Crystal record: RbCuFeTe2 (I-4m2)

RbCuFeTe2 was derived from RbCuMnTe2 (I-4m2; itself a constructed crystal) by replacing Mn by Fe. Relaxed with r2SCAN (GPAW) in place of r2SCAN (VASP), this cell has proportions that differ by 4%, so its geometry is uncertain.

How was it computed?
Structure relaxed by r2SCAN in the program VASP. Also run on that structure: MS-PBEl (VASP). Relaxed separately: PBEsol (VASP) and the machine-learned potential MACE-MPA-0.

Computing times, on virtual CPUs of a shared Intel Xeon server
Method | k-points | One run
r2SCAN (VASP) | 9×9×9 | not given
r2SCAN (GPAW) | 9×9×9 | 18 min on 8 CPUs
PBEsol (VASP) | 9×9×9 | not given
MS-PBEl (VASP) | 9×9×9 | not given
HSE06 (VASP) | 5×5×5 | not given
MACE-MPA-0 | n/a | under 1 s on 1 CPU
PBEsol+DMFT (w2dynamics) | 8×8×8 | not given
One run is the wall time to compute the 5-atom cell from scratch, at fixed geometry with those k-points, plus any analysis of its bands, orbitals and charges, which differs between methods. DMFT's k-points and times are for primitive cells, which can have fewer atoms, and one run covers its bands and all the iterations of its loop.

r2SCAN tends to overstate a metal's moments. MS-PBEl is a meta-GGA “made simple”, meant for molecules on metals. The density of states is a broadened average over interpolated bands, and can be 20% or more from the value at the Fermi level itself. Bulk RbCuFeTe2 was computed with parallel spins. At its relaxed geometry under PBEsol, the lower of two antiparallel starts ends about 55 meV per magnetic atom lower, so the moment, gap and stability given are not the ground state's. A review of the runs doubts the formation energy, band gap, density of states and volume per atom from r2SCAN (VASP), as the run may have ended in a false, metastable or unconverged electronic or spin state.

Where are the atoms?
The crystal is tetragonal (I-4m2). Its primitive cell in POSCAR format:
RbCuFeTe2
1.0
0 -4.2372 0
-4.2372 0 0
2.1186 -2.1186 -7.7169
Fe Cu Rb Te
1 1 1 2
Direct
0.75 0.75 0.5
0.25 0.25 0.5
0 0 0
0.3535 0.6465 0.293
0.6465 0.3535 0.707

What does the calculation predict?
Property | r2SCAN | PBEsol | MACE-MPA-0 | MS-PBEl
Formation energy (eV/atom) | −0.454 | −0.290 | −0.362 | n/a
Spin moment per atom (μB) | 0.80 | 0.71 | n/a | 0.79
Volume per atom (Å³) | 27.71 | 25.94 | 28.42 | n/a
Bulk modulus (GPa) | n/a | n/a | 24 | n/a
Density of states at E_F (states/eV per atom) | 0.56 | 0.73 | n/a | 0.22

It has no band gap in r2SCAN, and the states at the Fermi level are mainly Fe d. Dynamical mean-field theory (PBEsol+DMFT in w2dynamics; U = 6.6 eV and J = 0.82 eV on Fe d; a static U of 2 eV on Te p) describes the paramagnet at 600 K. Such results depend on U and J, and a gap is typically 0.6 eV off. The paramagnet is an insulator, whose states are 71% Fe d just below the gap and 59% just above. It has a gap of about 1.2 eV and unscreened d moments of up to 3.8 μB.

What is known of its stability?
At 0 K, MACE-MPA-0 finds no imaginary vibration in a supercell of 20 atoms.